Relaxed surfaces of Sr3B2N4 (Pm-3m)

Miller indices refer to the conventional cell with roughly a = 7.6 Å. A slab's termination, or an adsorbate's site, needn't be the most stable one. Unless it was free, the lattice is the bulk crystal's, which may come from another functional.

A (100) slab (12 B, 24 N and 18 Sr atoms), relaxed in r2SCAN with the first 23 atoms held:
54
Lattice="7.6352 0 0 0 7.6352 0 0 0 30.6705" pbc="T T F"
N 3.818 3.818 11.989
Sr 0 0 13.327
N 2.482 0 13.327
B 3.818 0 13.327
N 5.154 0 13.327
N 0 2.482 13.327
B 0 3.818 13.327
B 3.818 3.818 13.327
N 0 5.154 13.327
N 3.818 3.818 14.665
Sr 2.008 2.008 15.335
Sr 5.627 2.008 15.335
Sr 2.008 5.627 15.335
Sr 5.627 5.627 15.335
N 0 0 15.808
B 0 0 17.144
B 3.818 0 17.144
N 3.818 1.338 17.144
B 0 3.818 17.144
N 1.338 3.818 17.144
N 6.297 3.818 17.144
N 3.818 6.297 17.144
N 0 0 18.48
Sr 5.857 1.778 8.038
Sr 1.778 5.857 8.038
N 0 0 8.1
B 0 0 9.44
B 3.818 0 9.555
N 4.093 1.303 9.592
N 6.333 3.543 9.592
B 0 3.818 9.555
N 1.303 4.093 9.592
N 3.543 6.333 9.592
N 0 0 10.784
Sr 2.05 2.05 10.934
Sr 5.586 5.586 10.934
Sr 5.646 1.989 11.494
Sr 1.989 5.646 11.494
Sr 1.998 1.998 18.846
Sr 5.637 5.637 18.846
Sr 5.592 2.043 18.954
Sr 2.043 5.592 18.954
N 3.818 3.818 19.675
Sr 0 0 20.906
B 3.818 0 20.915
N 2.507 0.272 20.895
N 0.272 2.507 20.895
B 0 3.818 20.915
N 7.363 5.128 20.895
N 5.128 7.363 20.895
B 3.818 3.818 21.011
N 3.818 3.818 22.352
Sr 2.152 2.152 22.501
Sr 5.483 5.483 22.501

A (211) slab (24 B, 48 N and 36 Sr atoms), relaxed in r2SCAN with the first 34 atoms held:
108
Lattice="10.7978 0 0 0 13.2246 0 0 0 27.8683" pbc="T T F"
Sr 5.399 1.16 12.213
Sr 0 0.93 12.376
Sr 0 4.408 12.376
B 5.399 4.408 12.376
Sr 0 7.887 12.376
B 5.399 11.021 12.376
Sr 5.399 7.657 12.538
N 1.755 2.975 13.389
N 9.043 2.975 13.389
N 1.753 9.589 13.388
N 9.045 9.589 13.388
N 5.399 5.181 13.468
N 5.399 11.792 13.466
B 2.699 2.204 13.934
B 8.098 2.204 13.934
B 2.699 8.816 13.934
B 8.098 8.816 13.934
Sr 2.559 12.065 13.853
Sr 8.239 12.065 13.853
Sr 2.84 5.568 14.015
Sr 7.958 5.568 14.015
N 0 5.841 14.402
N 0 12.452 14.4
N 3.644 1.433 14.48
N 7.154 1.433 14.48
N 3.646 8.044 14.48
N 7.152 8.044 14.48
Sr 0 9.976 15.33
B 0 0 15.493
Sr 5.399 0 15.493
Sr 5.399 3.479 15.493
B 0 6.612 15.493
Sr 5.399 9.746 15.493
Sr 0 3.249 15.655
Sr 2.413 1.612 7.726
Sr 8.379 1.366 7.949
B 7.92 11.556 7.937
B 8.508 4.345 7.967
N 7.374 3.799 8.288
N 0.028 1.138 8.386
N 0.74 7.632 8.486
N 7.184 10.633 8.459
N 2.907 3.783 8.557
Sr 0.678 5.234 8.82
Sr 5.098 4.848 9.082
N 3.193 12.853 9.083
Sr 5.614 8.698 9.2
B 0.361 8.593 9.312
B 0.032 2.007 9.41
Sr 10.796 12.02 9.505
Sr 5.611 12.323 9.517
N 3.675 0.771 10.055
N 0.078 9.541 10.24
N 7.232 0.935 10.297
N 3.826 7.401 10.37
B 2.633 13.037 10.435
N 0.009 2.837 10.455
N 7.18 7.61 10.569
B 8.144 0.102 10.827
Sr 8.01 3.458 10.829
Sr 8.362 9.922 10.848
Sr 2.727 3.24 10.928
B 2.854 6.613 10.861
B 8.069 6.725 11.022
Sr 2.57 9.883 11.009
N 5.322 10.327 11.215
N 5.364 3.599 11.3
N 1.921 5.821 11.428
N 1.796 12.508 11.373
N 9.036 12.484 11.354
N 8.935 5.878 11.594
N 3.536 11.755 16.274
N 7.32 11.812 16.44
N 3.637 5.149 16.514
N 7.195 5.125 16.495
N 10.763 0.81 16.568
N 10.721 7.306 16.653
B 2.671 10.908 16.846
Sr 8.125 1.168 16.94
Sr 7.969 7.75 16.859
Sr 2.611 0.95 17.039
B 2.745 4.306 17.041
Sr 2.963 7.711 17.02
B 8.253 11.02 17.007
N 1.781 10.022 17.299
N 5.408 1.571 17.414
B 8.032 4.596 17.433
N 9.225 10.232 17.499
N 1.833 3.473 17.571
N 5.477 8.092 17.628
N 9.074 3.638 17.814
Sr 0.212 5.309 18.351
Sr 5.397 5.612 18.364
B 5.431 2.401 18.458
B 5.76 9.04 18.556
Sr 0.215 8.935 18.668
N 8.592 4.78 18.786
Sr 10.497 12.785 18.787
Sr 6.077 12.399 19.049
N 8.306 0.625 19.311
N 1.785 7 19.409
N 6.138 10.001 19.382
N 5.427 3.27 19.482
N 1.975 0.609 19.58
B 3.109 0.063 19.901
Sr 2.98 3.042 19.919
B 2.521 6.077 19.932
Sr 7.812 2.796 20.142

A (100) slab (12 B, 24 N and 18 Sr atoms), relaxed in r2SCAN with the first 27 atoms held:
54
Lattice="7.6352 0 0 0 7.6352 0 0 0 32.0085" pbc="T T F"
N 0 0 12.854
Sr 2.008 2.008 13.327
Sr 5.627 2.008 13.327
Sr 2.008 5.627 13.327
Sr 5.627 5.627 13.327
N 3.818 3.818 13.997
Sr 0 0 15.335
N 2.482 0 15.335
B 3.818 0 15.335
N 5.154 0 15.335
N 0 2.482 15.335
B 0 3.818 15.335
B 3.818 3.818 15.335
N 0 5.154 15.335
N 3.818 3.818 16.673
Sr 2.008 2.008 17.344
Sr 5.627 2.008 17.344
Sr 2.008 5.627 17.344
Sr 5.627 5.627 17.344
N 0 0 17.817
B 0 0 19.153
B 3.818 0 19.153
N 3.818 1.338 19.153
B 0 3.818 19.153
N 1.338 3.818 19.153
N 6.297 3.818 19.153
N 3.818 6.297 19.153
Sr 0 0 7.339
B 3.818 0 8.063
N 5.158 0.012 8.14
N 0.011 2.478 8.14
B 0 3.818 8.063
N 7.624 5.158 8.14
N 2.478 7.624 8.14
Sr 1.846 1.833 9.709
Sr 5.803 1.847 9.708
Sr 1.833 5.789 9.709
Sr 5.789 5.803 9.708
N 0 0 10.186
B 0 0 11.519
B 3.818 0 11.57
N 3.821 1.341 11.588
B -0.001 3.818 11.57
N 1.341 3.815 11.588
N 6.293 3.821 11.587
N 3.815 6.294 11.588
N 7.634 0.029 20.514
Sr 2.047 2.008 20.859
Sr 5.606 1.995 20.854
Sr 1.985 5.773 20.853
Sr 5.63 5.756 20.862
N 3.835 3.171 21.986
B 3.811 4.45 22.408
N 3.8 5.784 22.441

A (210) slab (18 B, 36 N and 27 Sr atoms), relaxed in r2SCAN with the first 39 atoms held:
81
Lattice="7.6352 0 0 0 17.0729 0 0 0 28.5478" pbc="T T F"
Sr 2.008 4.313 11.835
Sr 5.627 4.313 11.835
Sr 2.008 12.938 12.013
Sr 5.627 12.938 12.013
N 0 8.024 12.224
N 0 2.305 12.31
B 0 6.829 12.822
B 3.818 6.829 12.822
B 0 15.366 12.822
N 1.338 15.366 12.822
N 6.297 15.366 12.822
N 0 11.354 13.334
N 0 5.634 13.419
Sr 2.008 0.72 13.631
Sr 5.627 0.72 13.631
Sr 2.008 9.346 13.809
Sr 5.627 9.346 13.809
N 3.818 13.148 13.931
N 3.818 7.428 14.019
Sr 0 3.415 14.529
N 2.482 3.415 14.529
B 3.818 3.415 14.529
N 5.154 3.415 14.529
B 0 11.951 14.529
B 3.818 11.951 14.529
N 3.818 16.474 15.04
N 3.818 10.754 15.128
Sr 2.008 14.556 15.249
Sr 5.627 14.556 15.249
Sr 2.008 6.109 15.427
Sr 5.627 6.109 15.427
N 0 1.195 15.639
N 0 12.548 15.724
B 0 0 16.236
B 3.818 0 16.236
B 0 8.536 16.236
N 1.338 8.536 16.236
N 6.297 8.536 16.236
N 0 4.524 16.749
Sr 0 16.904 7.524
N 2.467 0.507 7.948
B 3.818 0.465 7.88
N 5.168 0.507 7.948
Sr 1.963 2.866 8.704
Sr 5.673 2.866 8.704
N 0 15.234 9.205
N 1.341 5.245 9.536
N 6.295 5.245 9.536
B 0 5.262 9.485
N 0 1.482 9.742
B 0 14.009 9.757
Sr 1.869 16.513 10.34
Sr 5.766 16.513 10.34
N 3.818 3.001 10.407
N 0 12.85 10.419
Sr 1.965 7.505 10.523
Sr 5.67 7.505 10.523
B 3.818 1.803 11.025
B 0 1.9 11.034
Sr 0 10.472 11.007
B 3.818 10.053 11.147
N 2.474 10.017 11.188
N 5.161 10.017 11.188
N 3.818 0.621 11.635
N 3.818 6.255 11.601
N 0 15.744 16.364
Sr 1.982 11.025 16.915
Sr 5.653 11.025 16.915
N 3.818 6.375 17.247
N 3.818 0.795 17.29
Sr 2.009 2.46 17.261
Sr 5.626 2.46 17.261
B 3.818 5.095 17.711
B 0 5.402 17.784
N 3.818 3.841 18.087
N 3.818 11.897 18.23
Sr 2.092 7.611 18.59
Sr 5.543 7.611 18.59
N 0 6.361 18.704
B 3.818 10.714 18.861
N 3.818 9.39 19.071

A (110) slab (12 B, 24 N and 18 Sr atoms), relaxed in r2SCAN with the first 23 atoms held:
54
Lattice="7.6352 0 0 0 10.7978 0 0 0 24.4445" pbc="T T F"
Sr 0 0 11.346
N 2.482 0 11.346
B 3.818 0 11.346
N 5.154 0 11.346
Sr 2.008 2.84 11.346
Sr 5.627 2.84 11.346
B 0 5.399 11.346
N 1.338 5.399 11.346
N 6.297 5.399 11.346
Sr 2.008 7.958 11.346
Sr 5.627 7.958 11.346
N 0 1.755 13.1
N 3.818 3.646 13.099
N 3.818 7.152 13.099
N 0 9.043 13.1
Sr 2.008 5.399 13.904
Sr 5.627 5.399 13.904
B 0 2.699 14.045
B 3.818 2.699 14.045
B 0 8.098 14.045
B 3.818 8.098 14.045
Sr 2.008 0 14.186
Sr 5.627 0 14.186
N 3.818 1.544 8.075
N 3.818 9.254 8.075
N 0 3.903 8.209
N 0 6.895 8.209
Sr 1.982 0 8.502
Sr 5.654 0 8.502
Sr 1.918 5.399 8.725
Sr 5.717 5.399 8.725
B 3.818 2.63 8.828
B 3.818 8.168 8.828
B 0 2.765 8.864
B 0 8.033 8.864
N 0 1.663 9.636
N 0 9.135 9.636
N 3.818 3.672 9.683
N 3.818 7.126 9.683
N 3.818 1.785 15.046
N 3.818 9.013 15.046
N 0 3.558 15.112
N 0 7.239 15.112
N 1.341 0 16.618
N 6.294 0 16.618
Sr 1.96 2.5 16.558
Sr 5.676 2.5 16.558
N 2.471 5.399 16.581
B 3.818 5.399 16.624
N 5.164 5.399 16.581
Sr 1.96 8.297 16.558
Sr 5.676 8.297 16.558
B 0 0 16.677
Sr 0 5.399 16.871

A (221) slab (30 B, 60 N and 45 Sr atoms), relaxed in r2SCAN with the first 75 atoms held:
135
Lattice="10.7978 0 0 5.3989 16.1968 0 0 0 30.7339" pbc="T T F"
B 2.699 6.299 11.963
B 8.098 6.299 11.963
B 5.399 14.397 11.963
Sr 10.798 14.397 11.963
N 3.646 10.213 12.343
N 7.152 10.213 12.343
N 5.399 15.659 12.409
Sr 5.399 8.239 12.5
Sr 2.559 0.094 12.632
Sr 8.239 0.094 12.632
N 5.399 0.54 12.79
Sr 10.798 8.145 12.765
N 3.644 5.984 12.854
N 7.154 5.984 12.854
B 5.399 1.8 13.235
B 8.098 9.898 13.235
B 13.497 9.898 13.235
N 9.043 13.812 13.617
N 12.553 13.812 13.617
N 5.399 3.059 13.681
Sr 5.399 11.651 13.706
Sr 2.559 3.505 13.839
Sr 8.239 3.505 13.839
Sr 10.798 11.557 13.971
N 10.798 4.137 14.062
N 9.045 9.583 14.128
N 12.551 9.583 14.128
Sr 5.399 5.399 14.508
B 10.798 5.399 14.508
B 8.098 13.497 14.508
B 13.497 13.497 14.508
N 1.753 1.215 14.889
N 9.045 1.215 14.889
N 10.798 6.66 14.954
Sr 5.399 15.438 15.045
Sr 2.559 7.292 15.177
Sr 8.239 7.292 15.177
N 5.399 7.739 15.335
Sr 10.798 15.344 15.31
N 7.154 13.182 15.399
N 14.442 13.182 15.399
B 2.699 0.9 15.781
B 8.098 0.9 15.781
B 5.399 8.998 15.781
N 3.644 4.814 16.162
N 7.154 4.814 16.162
N 5.399 10.258 16.226
Sr 10.798 2.653 16.251
Sr 8.239 10.704 16.384
Sr 13.356 10.704 16.384
Sr 5.399 2.559 16.516
N 10.798 11.336 16.607
N 3.646 0.584 16.673
N 7.152 0.584 16.673
B 2.699 4.499 17.053
B 8.098 4.499 17.053
Sr 5.399 12.597 17.053
B 10.798 12.597 17.053
N 9.045 8.414 17.434
N 12.551 8.414 17.434
N 10.798 13.859 17.499
Sr 10.798 6.44 17.59
Sr 8.239 14.491 17.723
Sr 13.356 14.491 17.723
N 1.755 4.184 17.944
N 9.043 4.184 17.944
Sr 5.399 6.346 17.855
N 5.399 14.937 17.88
B 0 0 18.326
B 2.699 8.098 18.326
B 8.098 8.098 18.326
N 7.154 12.013 18.708
N 14.442 12.013 18.708
N 10.798 1.26 18.771
Sr 10.798 9.851 18.796
N 11.901 5.541 7.802
B 11.124 4.562 8.276
Sr 7.882 4.192 8.437
Sr 3.306 5.336 8.763
N 2.124 0.281 8.953
N 10.271 3.756 8.952
N 5.982 5.75 9.039
Sr 10.785 7.084 9.347
Sr 4.581 1.169 9.524
B 5.682 6.982 9.467
N 6.846 2.343 9.668
B 8.066 15.524 9.682
Sr 11.001 1.353 9.942
N 5.323 8.186 9.974
N 3.696 3.368 10.059
Sr 7.947 8.88 10.337
Sr 13.672 8.938 10.306
N 10.705 9.438 10.255
N 8.864 14.834 10.537
B 7.789 2.321 10.619
B 10.929 10.69 10.724
B 2.682 2.966 10.825
N 12.624 6.727 11.016
N 9.073 6.698 11.123
Sr 5.634 4.317 11.278
N 11.193 11.88 11.291
Sr 7.871 12.732 11.389
Sr 10.63 4.281 11.455
N 8.71 2.398 11.594
N 1.718 2.527 11.636
Sr 13.68 12.462 11.614
N 5.36 13.092 11.635
Sr 2.872 1.469 18.918
Sr 7.997 1.622 18.917
Sr 5.416 9.862 19.038
N 3.701 7.734 19.142
N 7.083 7.752 19.132
N 5.31 2.392 19.151
B 13.391 11.618 19.464
B 8.218 11.657 19.47
Sr 10.7 3.518 19.612
B 5.285 3.642 19.623
N 12.633 15.469 19.885
N 5.24 4.922 20.034
N 12.312 11.249 20.108
N 9.295 11.328 20.137
N 9.173 15.613 20.134
Sr 10.841 13.242 20.202
Sr 3.059 5.775 20.257
Sr 5.51 13.632 20.334
Sr 7.549 5.776 20.616
B 13.545 15.024 20.781
B 8.006 15.578 20.829
Sr 5.767 0.733 21.09
N 8.183 2.117 21.415
N 6.79 15.643 21.355
N 9.443 4.483 21.486
B 8.779 3.312 21.573
N 14.478 14.643 21.635
Sr 10.136 0.496 22.083

A (321) slab (36 B, 72 N and 54 Sr atoms), relaxed in r2SCAN with the first 71 atoms held:
162
Lattice="13.2246 0 0 4.4082 16.494 0 0 0 29.7367" pbc="T T F"
N 0.773 2.8 12.444
N 7.384 2.798 12.444
N 10.249 13.784 12.495
N 16.86 13.785 12.496
Sr 5.568 10.045 12.642
Sr 3.249 1.921 12.748
B 6.612 1.767 12.802
B 13.225 1.767 12.802
B 8.816 10.014 12.802
B 15.429 10.014 12.802
Sr 9.976 1.614 12.855
Sr 12.065 9.983 12.961
N 7.384 6.244 13.108
N 13.997 6.243 13.107
N 5.841 0.736 13.159
N 12.452 0.735 13.159
Sr 3.249 6.946 13.715
N 3.636 4.33 13.769
N 10.249 4.33 13.771
B 6.612 7.069 13.822
B 13.225 7.069 13.822
Sr 5.338 15.316 13.822
Sr 8.816 15.316 13.822
Sr 12.295 15.316 13.822
Sr 9.976 7.192 13.928
N 2.975 9.808 13.873
N 9.589 9.808 13.874
N 5.841 7.893 14.536
N 12.452 7.895 14.537
N 7.384 13.401 14.485
N 13.997 13.403 14.484
Sr 1.16 4.154 14.682
B 4.408 4.123 14.842
B 11.021 4.123 14.842
B 6.612 12.37 14.842
B 13.225 12.37 14.842
Sr 16.473 12.524 14.789
Sr 9.976 12.217 14.895
Sr 7.657 4.093 15.002
N 2.975 0.354 15.148
N 9.589 0.352 15.147
N 5.841 11.34 15.199
N 12.452 11.338 15.2
Sr 12.065 1.055 15.756
N 10.249 14.933 15.812
N 16.86 14.933 15.81
B 2.204 1.178 15.862
B 8.816 1.178 15.862
N 5.181 3.917 15.915
N 11.792 3.917 15.913
Sr 4.408 9.425 15.862
Sr 7.887 9.425 15.862
Sr 14.154 9.425 15.862
Sr 5.568 1.301 15.969
N 2.975 7.51 16.526
N 9.589 7.512 16.525
N 1.433 2.003 16.577
N 8.044 2.004 16.578
Sr 14.384 14.757 16.723
Sr 12.065 6.633 16.829
Sr 5.568 6.326 16.936
B 2.204 6.48 16.883
B 8.816 6.48 16.883
B 4.408 14.727 16.883
B 11.021 14.727 16.883
Sr 7.657 14.696 17.042
N 8.044 5.447 17.24
N 14.657 5.449 17.24
N 2.975 10.957 17.189
N 9.589 10.956 17.188
Sr 12.065 11.658 17.797
Sr 4.118 0.035 7.659
Sr 17.404 16.466 7.686
N 9.846 14.614 8.431
Sr 12.278 13.979 8.745
N 16.709 14.382 8.696
B 9.046 13.617 8.842
B 15.718 13.504 8.924
Sr 5.9 13.574 8.985
N 5.448 1.5 9.09
N 6.324 16.26 9.142
N 14.765 12.61 9.258
N 12.204 1.517 9.351
N 8.245 12.671 9.352
Sr 7.834 2.019 9.73
Sr 13.26 10.668 9.675
B 4.571 2.261 9.763
N 12.376 16.118 9.813
B 11.237 2.265 9.912
Sr 3.551 10.698 9.942
Sr 9.743 10.774 9.933
Sr 1.322 2.333 9.952
B 6.786 15.992 10.396
N 3.687 2.936 10.502
N 5.208 8.785 10.501
N 11.776 8.854 10.53
N 10.302 2.968 10.577
Sr 9.973 15.936 10.744
B 4.359 7.786 10.796
B 10.965 7.819 10.845
N 11.737 12.268 10.829
B 13.23 15.893 10.814
Sr 14.359 7.569 11.026
Sr 7.588 7.846 11
N 5.222 12.184 11.043
Sr 16.4 15.869 11.01
N 3.51 6.829 11.193
N 10.145 6.834 11.247
N 14.711 10.167 11.648
N 7.257 15.689 11.611
Sr 4.926 4.752 11.675
N 8.056 10.205 11.702
B 10.995 13.032 11.673
Sr 8.849 4.702 11.765
B 4.424 12.997 11.768
N 14.034 15.663 11.844
Sr 7.663 12.865 11.865
Sr 12.101 4.608 11.995
Sr 14.404 13.119 11.991
B 15.256 11.805 17.651
N 12.513 9.074 17.823
N 5.886 9.222 17.851
B 8.804 11.796 17.879
N 5.292 14.524 17.865
N 10.345 0.604 18.029
Sr 3.592 3.545 17.997
Sr 9.687 3.507 17.981
Sr 5.576 11.948 18.011
N 14.281 12.622 17.983
N 11.602 14.559 18.079
Sr 13.319 3.511 18.195
N 5.322 1.575 18.549
N 8.048 12.693 18.524
Sr 7.929 0.669 18.734
Sr 10.069 8.633 18.705
B 6.806 8.752 18.735
B 11.361 0.955 18.812
B 13.357 8.725 18.825
B 4.558 0.527 18.879
N 10.511 5.996 19.019
Sr 3.282 8.878 19.022
Sr 1.362 0.322 19.102
N 8.207 15.951 19.138
N 5.432 4.999 19.233
N 12.423 1.445 19.465
N 7.763 8.24 19.492
N 14.226 8.344 19.744
Sr 9.638 14.144 19.704
B 11.488 5.451 19.754
Sr 7.931 5.8 19.753
B 4.624 5.923 19.797
N 1.903 3.001 19.855
N 8.237 2.984 20.052
N 3.784 6.842 20.233
N 12.511 4.813 20.327
Sr 14.696 6.025 20.346
Sr 5.773 2.973 20.672
B 2.747 2.804 20.886
B 9.128 2.787 21.057
Sr 12.376 2.731 21.543
N 3.666 2.619 21.826
N 10.036 2.591 21.998

A (110) slab (24 B, 48 N and 36 Sr atoms), relaxed in r2SCAN:
108
Lattice="7.6352 0 0 0 21.5957 0 0 0 26.1978" pbc="T T F"
Sr 1.878 7.659 7.59
Sr 5.757 7.659 7.59
B 3.818 0.386 7.745
Sr 0 21.311 7.744
N 2.471 0.454 7.808
N 5.165 0.454 7.808
B 0 5.324 7.763
N 1.337 5.341 7.803
N 6.298 5.341 7.803
Sr 2.012 2.866 7.978
Sr 5.623 2.866 7.978
N 0 8.525 8.917
N 3.818 7.371 9.029
N 0 1.992 9.206
N 3.818 3.817 9.537
N 3.818 17.72 9.778
N 0 20.22 9.831
N 3.818 14.59 9.876
B 0 7.931 10.125
N 0 12.082 10.1
B 3.818 8.097 10.169
B 0 2.831 10.25
Sr 2.01 16.168 10.336
Sr 5.626 16.168 10.336
Sr 1.991 5.476 10.355
Sr 5.645 5.476 10.355
B 3.818 2.84 10.468
B 3.818 13.458 10.543
B 3.818 18.812 10.515
B 0 19.076 10.524
Sr 2.08 21.514 10.526
Sr 5.556 21.514 10.526
Sr 1.975 10.813 10.647
Sr 5.66 10.813 10.647
B 0 13.295 10.644
N 0 3.73 11.251
N 0 7.26 11.29
N 3.818 8.766 11.312
N 3.818 12.348 11.329
N 0 14.462 11.322
N 0 17.99 11.307
N 3.818 1.877 11.377
N 3.818 19.879 11.352
B 0 0.052 13.099
N 1.34 0.065 13.099
N 6.295 0.065 13.099
Sr 2.004 2.485 13.099
Sr 5.632 2.485 13.099
Sr 0 5.415 13.099
B 3.818 5.439 13.099
N 2.481 5.451 13.099
N 5.155 5.451 13.099
Sr 2.005 8.225 13.099
Sr 5.631 8.225 13.099
B 0 10.69 13.099
N 1.338 10.666 13.099
N 6.297 10.666 13.099
Sr 2.01 13.403 13.099
Sr 5.626 13.403 13.099
Sr 0 16.228 13.099
N 2.48 16.18 13.099
B 3.818 16.185 13.099
N 5.156 16.18 13.099
Sr 2.013 19.026 13.099
Sr 5.622 19.026 13.099
N 3.818 1.877 14.821
N 3.818 19.879 14.846
N 0 3.73 14.947
N 0 7.26 14.908
N 3.818 8.766 14.886
N 3.818 12.348 14.869
N 0 14.462 14.876
N 0 17.99 14.891
Sr 1.975 10.813 15.551
Sr 5.66 10.813 15.551
B 0 13.295 15.554
B 3.818 2.84 15.73
B 3.818 13.458 15.654
B 3.818 18.812 15.683
B 0 19.076 15.674
Sr 2.08 21.514 15.672
Sr 5.556 21.514 15.672
Sr 1.991 5.476 15.843
Sr 5.645 5.476 15.843
B 0 2.831 15.948
Sr 2.01 16.168 15.862
Sr 5.626 16.168 15.862
B 3.818 8.097 16.028
B 0 7.931 16.073
N 0 12.082 16.098
N 3.818 14.59 16.322
N 3.818 17.72 16.419
N 0 20.22 16.367
N 3.818 3.817 16.66
N 0 1.992 16.991
N 3.818 7.371 17.169
N 0 8.525 17.281
Sr 2.012 2.866 18.22
Sr 5.623 2.866 18.22
N 2.471 0.454 18.39
N 5.165 0.454 18.39
B 0 5.324 18.435
N 1.337 5.341 18.395
N 6.298 5.341 18.395
B 3.818 0.386 18.453
Sr 0 21.311 18.454
Sr 1.878 7.659 18.608
Sr 5.757 7.659 18.608
